Relaxed structures: Fm-3m CdO(100) on Cc BiScO3(010)

9 cells of CdO(100) on 1 of BiScO3(010), with [011] along [100]; the film is strained by −1.2% and −4.5% in the plane and +3.3% along its normal. The learned potential PET-MAD placed the film on the substrate, for up to three pairs of terminations. DFT then relaxed up to 6 Å on each side of the interface, with the rest of the substrate held and the rest of the film rigid, and the same atoms of each slab alone.

The interface (28 Bi, 90 Cd, 174 O and 28 Sc atoms), relaxed in r2SCAN+rVV10:
320
Lattice="9.8554 0 0 3.1643 9.5394 0 0 0 57.6" pbc="T T F"
O 7.744 7.409 7.08
O 2.59 7.514 7.13
O 6.696 0.191 7.415
O 5.26 9.184 7.444
O 3.398 2.335 7.877
Bi 7.872 9.281 7.928
Bi 4.428 7.354 7.968
O 6.529 4.521 8.128
Sc 11.245 8.618 8.268
Sc 1.803 1.287 8.527
Sc 7.896 6.057 8.455
Sc 4.739 3.571 8.595
Bi 7.828 2.641 8.671
O 9.546 0.689 8.769
Bi 11.278 4.926 8.792
O 10.018 6.947 8.866
O 9.033 4.473 9.271
O 3.651 4.884 9.606
O 5.853 2.31 9.672
O 1.302 2.957 9.787
O 3.156 7.679 9.86
O 7.553 7.339 10.021
O 2.153 0.262 10.239
O 10.587 9.199 10.287
Bi 9.796 0.09 10.83
O 8.321 2.323 10.834
O 11.109 5.437 10.913
Bi 9.661 7.333 10.978
Sc 9.81 3.663 11.242
Sc 6.537 1.275 11.334
Sc 3.261 6.061 11.279
Sc 6.406 8.463 11.365
Bi 3.117 2.504 11.61
O 4.633 0.48 11.721
Bi 6.526 4.78 11.707
O 5.16 6.797 11.757
O 1.119 2.531 12.547
O 3.684 4.45 12.535
O 8.568 4.82 12.513
O 6.078 2.873 12.591
O 7.661 7.643 12.923
O 6.986 0.05 13.001
O 2.702 7.301 12.967
O 5.266 9.22 12.979
O 3.53 2.054 13.805
O 6.171 5.288 13.808
Bi 4.948 0.025 13.854
Bi 4.718 7.301 13.871
Sc 1.598 1.283 14.213
Sc 4.845 3.665 14.176
Sc 8.108 6.053 14.196
Sc 11.355 8.434 14.234
Bi 8.063 2.531 14.539
O 9.517 0.518 14.602
Bi 1.602 4.795 14.555
O 10.04 6.824 14.604
O 6.047 2.531 15.442
O 8.611 4.45 15.431
O 3.641 4.82 15.409
O 1.151 2.873 15.486
O 2.733 7.643 15.819
O 2.059 0.05 15.896
O 7.629 7.301 15.863
O 10.193 9.22 15.874
Bi 0.02 0.025 16.75
O 8.457 2.054 16.701
O 11.099 5.288 16.703
Bi 9.646 7.301 16.766
Sc 6.526 1.283 17.109
Sc 9.773 3.665 17.071
Sc 3.18 6.053 17.092
Sc 6.427 8.434 17.129
Bi 3.136 2.531 17.434
O 4.589 0.518 17.497
Bi 6.53 4.795 17.451
O 5.112 6.824 17.5
O 1.119 2.531 18.338
O 3.684 4.45 18.326
O 8.568 4.82 18.304
O 6.078 2.873 18.382
O 7.661 7.643 18.714
O 6.986 0.05 18.792
O 2.702 7.301 18.758
O 5.266 9.22 18.77
Bi 4.948 0.025 19.645
O 3.53 2.054 19.596
O 6.171 5.288 19.599
Bi 4.718 7.301 19.662
Sc 1.598 1.283 20.004
Sc 4.845 3.665 19.967
Sc 8.108 6.053 19.987
Sc 11.355 8.434 20.025
Bi 8.063 2.531 20.33
Bi 1.602 4.795 20.347
O 9.517 0.518 20.393
O 10.04 6.824 20.396
O 6.047 2.531 21.233
O 8.611 4.45 21.222
O 3.641 4.82 21.2
O 1.151 2.873 21.277
O 10.108 9.238 21.584
O 2.075 0.025 21.686
O 7.61 7.225 21.723
O 2.629 7.65 21.714
O 8.406 2.079 22.499
O 11.044 5.304 22.467
Bi 9.681 7.326 22.509
Bi 0.06 0.08 22.619
Sc 9.785 3.62 22.836
Sc 6.506 1.251 22.885
Sc 3.113 6.052 22.904
Sc 6.388 8.389 22.957
Bi 3.159 2.388 23.186
Bi 6.538 4.779 23.179
O 4.653 0.278 23.342
O 5.058 6.678 23.288
O 1.122 2.289 23.913
O 5.705 2.896 23.881
O 8.629 4.852 24.071
O 3.274 4.344 24.169
O 5.021 9.134 24.416
O 7.071 0.07 24.562
O 2.66 7.164 24.765
O 7.159 7.579 24.851
O 3.522 1.858 25.341
O 6.132 5.124 25.326
Bi 4.916 7.201 25.445
Bi 5.071 0.013 25.533
Sc 4.898 3.433 25.728
Sc 8.206 5.997 25.686
Sc 1.542 1.156 25.769
Bi 1.769 4.805 25.796
Sc 11.383 8.498 25.852
O 9.494 0.526 26.04
Bi 8.337 2.538 26.105
O 9.666 7.332 26.186
O 6.164 2.058 26.544
O 10.743 2.995 26.518
O 3.574 4.604 26.767
O 8.291 4.54 27.019
O 5.239 9.465 27.537
O 11.486 8.725 28.052
O 8.444 2.267 28.316
Cd 9.704 7.399 28.524
Cd 10.101 0.854 28.563
Cd 9.857 4.091 28.645
Cd 6.577 4.528 28.608
Cd 6.581 1.197 28.669
Cd 3.456 1.316 28.713
O 11.331 5.753 28.699
Cd 3.115 7.334 28.69
Cd 6.415 7.8 28.734
O 4.899 6.196 28.84
O 8.17 9.224 28.755
Cd 3.263 4.314 28.909
O 5.064 2.949 28.955
O 7.933 6.223 28.975
O 1.717 2.593 29.073
O 9.851 1.059 31.017
O 3.208 7.55 31.045
O 6.672 1.156 31.089
Cd 8.231 2.731 31.13
O 9.784 4.291 31.105
Cd 4.929 5.947 31.14
Cd 11.408 5.901 31.099
Cd 8.173 9.107 31.116
O 3.351 1.131 31.185
Cd 1.645 2.723 31.235
Cd 4.966 2.772 31.198
O 6.606 4.338 31.18
O 3.269 4.4 31.239
Cd 8.164 5.969 31.159
O 9.83 7.534 31.161
O 6.447 7.628 31.197
Cd 4.839 9.137 31.244
Cd 11.407 9.078 31.159
Cd 3.315 1.162 33.561
Cd 6.6 1.162 33.561
Cd 9.885 1.162 33.561
O 1.652 2.752 33.561
O 4.937 2.752 33.561
O 8.222 2.752 33.561
Cd 3.274 4.342 33.561
Cd 6.559 4.342 33.561
Cd 9.845 4.342 33.561
O 4.897 5.931 33.561
O 8.182 5.931 33.561
O 11.467 5.931 33.561
Cd 3.234 7.521 33.561
Cd 6.519 7.521 33.561
Cd 9.804 7.521 33.561
O 4.856 9.111 33.561
O 8.142 9.111 33.561
O 11.427 9.111 33.561
O 3.315 1.162 35.992
O 6.6 1.162 35.992
O 9.885 1.162 35.992
Cd 1.652 2.752 35.992
Cd 4.937 2.752 35.992
Cd 8.222 2.752 35.992
O 3.274 4.342 35.992
O 6.559 4.342 35.992
O 9.845 4.342 35.992
Cd 4.897 5.931 35.992
Cd 8.182 5.931 35.992
Cd 11.467 5.931 35.992
O 3.234 7.521 35.992
O 6.519 7.521 35.992
O 9.804 7.521 35.992
Cd 4.856 9.111 35.992
Cd 8.142 9.111 35.992
Cd 11.427 9.111 35.992
Cd 3.315 1.162 38.423
Cd 6.6 1.162 38.423
Cd 9.885 1.162 38.423
O 1.652 2.752 38.423
O 4.937 2.752 38.423
O 8.222 2.752 38.423
Cd 3.274 4.342 38.423
Cd 6.559 4.342 38.423
Cd 9.845 4.342 38.423
O 4.897 5.931 38.423
O 8.182 5.931 38.423
O 11.467 5.931 38.423
Cd 3.234 7.521 38.423
Cd 6.519 7.521 38.423
Cd 9.804 7.521 38.423
O 4.856 9.111 38.423
O 8.142 9.111 38.423
O 11.427 9.111 38.423
O 3.315 1.162 40.854
O 6.6 1.162 40.854
O 9.885 1.162 40.854
Cd 1.652 2.752 40.854
Cd 4.937 2.752 40.854
Cd 8.222 2.752 40.854
O 3.274 4.342 40.854
O 6.559 4.342 40.854
O 9.845 4.342 40.854
Cd 4.897 5.931 40.854
Cd 8.182 5.931 40.854
Cd 11.467 5.931 40.854
O 3.234 7.521 40.854
O 6.519 7.521 40.854
O 9.804 7.521 40.854
Cd 4.856 9.111 40.854
Cd 8.142 9.111 40.854
Cd 11.427 9.111 40.854
Cd 3.315 1.162 43.285
Cd 6.6 1.162 43.285
Cd 9.885 1.162 43.285
O 1.652 2.752 43.285
O 4.937 2.752 43.285
O 8.222 2.752 43.285
Cd 3.274 4.342 43.285
Cd 6.559 4.342 43.285
Cd 9.845 4.342 43.285
O 4.897 5.931 43.285
O 8.182 5.931 43.285
O 11.467 5.931 43.285
Cd 3.234 7.521 43.285
Cd 6.519 7.521 43.285
Cd 9.804 7.521 43.285
O 4.856 9.111 43.285
O 8.142 9.111 43.285
O 11.427 9.111 43.285
O 3.315 1.162 45.716
O 6.6 1.162 45.716
O 9.885 1.162 45.716
Cd 1.652 2.752 45.716
Cd 4.937 2.752 45.716
Cd 8.222 2.752 45.716
O 3.274 4.342 45.716
O 6.559 4.342 45.716
O 9.845 4.342 45.716
Cd 4.897 5.931 45.716
Cd 8.182 5.931 45.716
Cd 11.467 5.931 45.716
O 3.234 7.521 45.716
O 6.519 7.521 45.716
O 9.804 7.521 45.716
Cd 4.856 9.111 45.716
Cd 8.142 9.111 45.716
Cd 11.427 9.111 45.716
Cd 3.315 1.161 48.124
Cd 6.6 1.161 48.124
Cd 9.885 1.161 48.124
O 1.653 2.752 48.11
O 4.938 2.752 48.11
O 8.223 2.752 48.11
Cd 3.274 4.341 48.124
Cd 6.56 4.341 48.124
Cd 9.845 4.341 48.124
O 4.898 5.932 48.11
O 8.183 5.932 48.11
O 11.468 5.932 48.11
Cd 3.234 7.521 48.124
Cd 6.519 7.521 48.124
Cd 9.805 7.521 48.124
O 4.857 9.111 48.11
O 8.143 9.111 48.11
O 11.428 9.111 48.11
O 3.312 1.159 50.512
O 6.597 1.159 50.512
O 9.882 1.159 50.512
Cd 1.651 2.749 50.516
Cd 4.936 2.749 50.516
Cd 8.222 2.749 50.516
O 3.272 4.339 50.512
O 6.557 4.339 50.512
O 9.842 4.339 50.512
Cd 4.896 5.929 50.516
Cd 8.181 5.929 50.516
Cd 11.466 5.929 50.516
O 3.231 7.519 50.512
O 6.517 7.519 50.512
O 9.802 7.519 50.512
Cd 4.856 9.109 50.516
Cd 8.141 9.109 50.516
Cd 11.426 9.109 50.516

The strained slab of Fm-3m CdO(100) alone (90 Cd and 90 O atoms), relaxed in r2SCAN+rVV10:
180
Lattice="9.8554 0 0 3.1643 9.5394 0 0 0 35.84" pbc="T T F"
Cd 3.329 1.147 7.047
Cd 6.614 1.147 7.047
Cd 9.899 1.147 7.047
O 1.666 2.737 7.035
O 4.951 2.737 7.035
O 8.236 2.737 7.035
Cd 3.288 4.327 7.047
Cd 6.574 4.327 7.047
Cd 9.859 4.327 7.047
O 4.911 5.917 7.035
O 8.196 5.917 7.035
O 11.481 5.917 7.035
Cd 3.248 7.507 7.047
Cd 6.533 7.507 7.047
Cd 9.818 7.507 7.047
O 4.87 9.097 7.035
O 8.156 9.097 7.035
O 11.441 9.097 7.035
O 3.329 1.148 9.435
O 6.614 1.148 9.435
O 9.899 1.148 9.435
Cd 1.666 2.738 9.437
Cd 4.951 2.738 9.437
Cd 8.236 2.738 9.437
O 3.288 4.328 9.435
O 6.574 4.328 9.435
O 9.859 4.328 9.435
Cd 4.911 5.918 9.437
Cd 8.196 5.918 9.437
Cd 11.481 5.918 9.437
O 3.248 7.507 9.435
O 6.533 7.507 9.435
O 9.818 7.507 9.435
Cd 4.87 9.097 9.437
Cd 8.156 9.097 9.437
Cd 11.441 9.097 9.437
Cd 3.329 1.148 11.84
Cd 6.614 1.148 11.84
Cd 9.899 1.148 11.84
O 1.666 2.738 11.84
O 4.951 2.738 11.84
O 8.236 2.738 11.84
Cd 3.289 4.328 11.84
Cd 6.574 4.328 11.84
Cd 9.859 4.328 11.84
O 4.911 5.918 11.84
O 8.196 5.918 11.84
O 11.481 5.918 11.84
Cd 3.248 7.508 11.84
Cd 6.533 7.508 11.84
Cd 9.819 7.508 11.84
O 4.871 9.098 11.84
O 8.156 9.098 11.84
O 11.441 9.098 11.84
O 3.329 1.148 14.271
O 6.614 1.148 14.271
O 9.899 1.148 14.271
Cd 1.666 2.738 14.271
Cd 4.951 2.738 14.271
Cd 8.236 2.738 14.271
O 3.289 4.328 14.271
O 6.574 4.328 14.271
O 9.859 4.328 14.271
Cd 4.911 5.918 14.271
Cd 8.196 5.918 14.271
Cd 11.481 5.918 14.271
O 3.248 7.508 14.271
O 6.533 7.508 14.271
O 9.819 7.508 14.271
Cd 4.871 9.098 14.271
Cd 8.156 9.098 14.271
Cd 11.441 9.098 14.271
Cd 3.329 1.148 16.702
Cd 6.614 1.148 16.702
Cd 9.899 1.148 16.702
O 1.666 2.738 16.702
O 4.951 2.738 16.702
O 8.236 2.738 16.702
Cd 3.289 4.328 16.702
Cd 6.574 4.328 16.702
Cd 9.859 4.328 16.702
O 4.911 5.918 16.702
O 8.196 5.918 16.702
O 11.481 5.918 16.702
Cd 3.248 7.508 16.702
Cd 6.533 7.508 16.702
Cd 9.819 7.508 16.702
O 4.871 9.098 16.702
O 8.156 9.098 16.702
O 11.441 9.098 16.702
O 3.329 1.148 19.134
O 6.614 1.148 19.134
O 9.899 1.148 19.134
Cd 1.666 2.738 19.134
Cd 4.951 2.738 19.134
Cd 8.236 2.738 19.134
O 3.289 4.328 19.134
O 6.574 4.328 19.134
O 9.859 4.328 19.134
Cd 4.911 5.918 19.134
Cd 8.196 5.918 19.134
Cd 11.481 5.918 19.134
O 3.248 7.508 19.134
O 6.533 7.508 19.134
O 9.819 7.508 19.134
Cd 4.871 9.098 19.134
Cd 8.156 9.098 19.134
Cd 11.441 9.098 19.134
Cd 3.329 1.148 21.564
Cd 6.614 1.148 21.564
Cd 9.899 1.148 21.564
O 1.666 2.738 21.564
O 4.951 2.738 21.564
O 8.236 2.738 21.564
Cd 3.289 4.328 21.564
Cd 6.574 4.328 21.564
Cd 9.859 4.328 21.564
O 4.911 5.918 21.564
O 8.196 5.918 21.564
O 11.481 5.918 21.564
Cd 3.248 7.508 21.564
Cd 6.533 7.508 21.564
Cd 9.819 7.508 21.564
O 4.871 9.098 21.564
O 8.156 9.098 21.564
O 11.441 9.098 21.564
O 3.329 1.148 23.996
O 6.614 1.148 23.996
O 9.899 1.148 23.996
Cd 1.666 2.738 23.996
Cd 4.951 2.738 23.996
Cd 8.236 2.738 23.996
O 3.289 4.328 23.996
O 6.574 4.328 23.996
O 9.859 4.328 23.996
Cd 4.911 5.918 23.996
Cd 8.196 5.918 23.996
Cd 11.481 5.918 23.996
O 3.248 7.508 23.996
O 6.533 7.508 23.996
O 9.819 7.508 23.996
Cd 4.871 9.098 23.996
Cd 8.156 9.098 23.996
Cd 11.441 9.098 23.996
Cd 3.329 1.148 26.403
Cd 6.614 1.148 26.403
Cd 9.899 1.148 26.403
O 1.667 2.738 26.389
O 4.952 2.738 26.389
O 8.237 2.738 26.389
Cd 3.289 4.327 26.403
Cd 6.574 4.327 26.403
Cd 9.859 4.327 26.403
O 4.912 5.918 26.389
O 8.197 5.918 26.389
O 11.482 5.918 26.389
Cd 3.248 7.507 26.403
Cd 6.534 7.507 26.403
Cd 9.819 7.507 26.403
O 4.872 9.098 26.389
O 8.157 9.098 26.389
O 11.442 9.098 26.389
O 3.326 1.146 28.791
O 6.611 1.146 28.791
O 9.897 1.146 28.791
Cd 1.665 2.736 28.795
Cd 4.951 2.736 28.795
Cd 8.236 2.736 28.795
O 3.286 4.326 28.791
O 6.571 4.326 28.791
O 9.856 4.326 28.791
Cd 4.91 5.916 28.795
Cd 8.196 5.916 28.795
Cd 11.481 5.916 28.795
O 3.246 7.506 28.791
O 6.531 7.506 28.791
O 9.816 7.506 28.791
Cd 4.87 9.096 28.795
Cd 8.155 9.096 28.795
Cd 11.44 9.096 28.795
